Relaxed surfaces of Mg3Sc4 (I4/mmm)

Miller indices refer to the conventional cell with roughly a = 3.6 Å, c = 25.3 Å. A slab's termination, or an adsorbate's site, needn't be the most stable one. Unless it was free, the lattice is the bulk crystal's, which may come from another functional.

A (001) slab (3 Mg and 4 Sc atoms, net moment 0.5 μB), relaxed in r2SCAN+rVV10 with the first 3 atoms held:
7
Lattice="3.5016 0 0 0 3.5016 0 0 0 26.3903" pbc="T T F"
Mg 0 0 11.21
Sc 1.751 1.751 13.102
Mg 0 0 14.97
Mg 0 0 7.356
Sc 1.751 1.751 9.317
Sc 1.751 1.751 16.856
Sc 0 0 18.869

A (109) slab (15 Mg and 20 Sc atoms, net moment 2.3 μB), relaxed in r2SCAN+rVV10 with the first 13 atoms held:
35
Lattice="3.5016 0 0 -1.7508 20.6772 0 0 0 25.9236" pbc="T T F"
Mg 1.751 1.764 10.913
Sc 0 4.328 11.226
Sc 1.751 7.004 11.672
Mg 0 9.567 11.985
Sc 1.751 12.111 12.275
Mg 0 14.67 12.583
Sc 1.751 17.229 12.891
Mg 0 19.773 13.181
Sc 0 1.659 13.494
Sc 1.751 4.335 13.939
Mg 0 6.899 14.252
Sc 1.751 9.443 14.542
Mg 0 12.002 14.85
Mg 0 14.786 7.517
Sc 1.751 17.415 7.92
Mg 0 20.053 7.888
Sc 0 1.928 8.445
Mg 1.751 4.517 8.633
Sc 0 7.067 9.074
Sc 1.751 9.67 9.537
Mg 0 12.362 9.67
Sc 1.751 14.927 10.047
Mg 0 17.412 10.405
Sc 1.751 19.923 10.446
Sc 1.751 14.541 15.306
Mg 0 17.056 15.38
Sc 1.751 19.547 15.714
Sc 1.751 1.501 16.097
Mg 0 4.081 16.522
Sc 1.751 6.688 16.682
Mg 0 9.222 17.118
Sc 1.751 11.81 17.316
Mg 0 14.381 17.849
Sc 1.751 17.096 17.859
Sc 0 19.746 18.266
